Relaxed crystal structures

CuAuTeSe3 (P21/m), relaxed in HSE06:
{"group": "P2_1/m", "cell": {"a": 4.792, "b": 7.539, "c": 8.309, "beta": 97.5}, "sites": [["Cu", "2e", 0.4373, 0.25, 0.3472], ["Au", "2a", 0, 0, 0], ["Te", "2e", 0.6426, 0.25, 0.0713], ["Se", "2e", 0.574, 0.25, 0.638], ["Se", "4f", 0.1089, 0.5068, 0.3015]]}

SrMg2N2 (P-3m1), relaxed in HSE06:
{"group": "P-3m1", "cell": {"a": 3.607, "c": 6.327}, "sites": [["Sr", "1a", 0, 0, 0], ["Mg", "2d", "1/3", "2/3", 0.3693], ["N", "2d", "1/3", "2/3", 0.7202]]}

BiSb2Te3 (P-3m1), relaxed in HSE06:
{"group": "P-3m1", "cell": {"a": 4.336, "c": 25.041}, "sites": [["Bi", "2c", 0, 0, 0.1379], ["Sb", "2d", "1/3", "2/3", 0.2983], ["Sb", "2d", "1/3", "2/3", 0.53], ["Te", "2c", 0, 0, 0.3646], ["Te", "2d", "1/3", "2/3", 0.0692], ["Te", "2d", "1/3", "2/3", 0.7788]]}

Rb2PtCl6 (Fm-3m), relaxed in HSE06:
{"group": "Fm-3m", "cell": {"a": 10.145}, "sites": [["Rb", "8c", 0.25, 0.25, 0.25], ["Pt", "4a", 0, 0, 0], ["Cl", "24e", 0.2289, 0, 0]]}

Hg2ZnTe3 (Cc), relaxed in HSE06:
{"group": "Cc", "cell": {"a": 7.854, "b": 13.63, "c": 7.853, "beta": 109.32}, "sites": [["Hg", "4a", 0, 0.084, 0], ["Hg", "4a", 0.0023, 0.2542, 0.5], ["Zn", "4a", 0.0007, 0.4196, 0.9993], ["Te", "4a", 0.117, 0.4249, 0.3614], ["Te", "4a", 0.1208, 0.259, 0.8814], ["Te", "4a", 0.1407, 0.0846, 0.3821]]}

Hg2ZnTe3 (Imm2), relaxed in HSE06:
{"group": "Imm2", "cell": {"a": 4.539, "b": 13.612, "c": 6.42}, "sites": [["Zn", "2a", 0, 0, 0], ["Hg", "4d", 0, 0.3365, 0.0006], ["Te", "2b", 0, 0.5, 0.2737], ["Te", "4d", 0, 0.1602, 0.2374]]}

Cd2ZnTe3 (Imm2), relaxed in HSE06:
{"group": "Imm2", "cell": {"a": 4.527, "b": 13.619, "c": 6.445}, "sites": [["Zn", "2a", 0, 0, 0], ["Cd", "4d", 0, 0.3359, 0.0002], ["Te", "2b", 0, 0.5, 0.272], ["Te", "4d", 0, 0.16, 0.2369]]}

Ag3TaS4 (P-43m), relaxed in HSE06:
{"group": "P-43m", "cell": {"a": 6.152}, "sites": [["Ag", "3c", 0, 0.5, 0.5], ["Ta", "1b", 0.5, 0.5, 0.5], ["S", "4e", 0.2827, 0.2827, 0.2827]]}
